Relaxed crystal structures

RbHI2 (C2/m), relaxed in r2SCAN+rVV10:
{"group": "C2/m", "cell": {"a": 6.485, "b": 6.415, "c": 7.33, "beta": 112.13}, "sites": [["H", "2a", 0, 0, 0], ["Rb", "2d", 0, 0.5, 0.5], ["I", "4i", 0.8927, 0, 0.2089]]}

RbN3 (Cmcm), relaxed in r2SCAN+rVV10:
{"group": "Cmcm", "cell": {"a": 5.227, "b": 5.204, "c": 10.405}, "sites": [["N", "4a", 0, 0, 0], ["Rb", "4c", 0, 0.6021, 0.25], ["N", "8f", 0, 0.1167, 0.0968]]}

RbN3 (Immm), relaxed in r2SCAN+rVV10:
{"group": "Immm", "cell": {"a": 4.466, "b": 6.078, "c": 6.235}, "sites": [["Rb", "2a", 0, 0, 0], ["N", "2d", 0.5, 0, 0.5], ["N", "4j", 0.5, 0, 0.3112]]}

Rb3(N3)Cl2 (C2/m), relaxed in r2SCAN:
{"group": "C2/m", "cell": {"a": 8.106, "b": 4.621, "c": 12.547, "beta": 95.78}, "sites": [["N", "2a", 0, 0, 0], ["N", "4i", 0.9283, 0, 0.0771], ["Rb", "4i", 0.2893, 0, 0.1925], ["Cl", "4i", 0.6441, 0, 0.3461], ["Rb", "2c", 0, 0, 0.5]]}

Rb3(N3)Br2 (C2/m), relaxed in r2SCAN:
{"group": "C2/m", "cell": {"a": 8.487, "b": 4.774, "c": 12.628, "beta": 96.68}, "sites": [["N", "2a", 0, 0, 0], ["N", "4i", 0.9168, 0, 0.0684], ["Rb", "4i", 0.2854, 0, 0.1774], ["Br", "4i", 0.6418, 0, 0.3387], ["Rb", "2c", 0, 0, 0.5]]}

Rb2(N3)Cl (C2/m), relaxed in r2SCAN+rVV10:
{"group": "C2/m", "cell": {"a": 8.113, "b": 4.554, "c": 8.502, "beta": 98.65}, "sites": [["N", "2a", 0, 0, 0], ["N", "4i", 0.111, 0, 0.1065], ["Rb", "4i", 0.7934, 0, 0.2753], ["Cl", "2d", 0, 0.5, 0.5]]}

Rb3(N3)F2 (C2/m), relaxed in r2SCAN:
{"group": "C2/m", "cell": {"a": 7.123, "b": 4.109, "c": 12.103, "beta": 91.74}, "sites": [["N", "2a", 0, 0, 0], ["N", "4i", 0.9768, 0, 0.0956], ["Rb", "4i", 0.3204, 0, 0.24], ["F", "4i", 0.66, 0, 0.3703], ["Rb", "2c", 0, 0, 0.5]]}

RbOCN (Cmc21), relaxed in r2SCAN:
{"group": "Cmc2_1", "cell": {"a": 5.249, "b": 5.256, "c": 11.026}, "sites": [["Rb", "4a", 0, 0.5242, 0.25], ["C", "4a", 0, 0.0003, 0.0067], ["N", "4a", 0, 0.0279, 0.1135], ["O", "4a", 0, 0.9724, 0.897]]}

RbOCN (P4/nmm), relaxed in r2SCAN:
{"group": "P4/nmm", "origin": 2, "cell": {"a": 5.224, "c": 5.535}, "sites": [["Rb", "2a", 0.75, 0.25, 0], ["C", "2c", 0.25, 0.25, 0.4984], ["N", "2c", 0.25, 0.25, 0.7131], ["O", "2c", 0.25, 0.25, 0.2787]]}

RbSCN (P4/nmm), relaxed in r2SCAN+rVV10:
{"group": "P4/nmm", "origin": 2, "cell": {"a": 5.671, "c": 5.917}, "sites": [["Rb", "2a", 0.75, 0.25, 0], ["C", "2c", 0.25, 0.25, 0.3827], ["N", "2c", 0.25, 0.25, 0.1832], ["S", "2c", 0.25, 0.25, 0.6578]]}
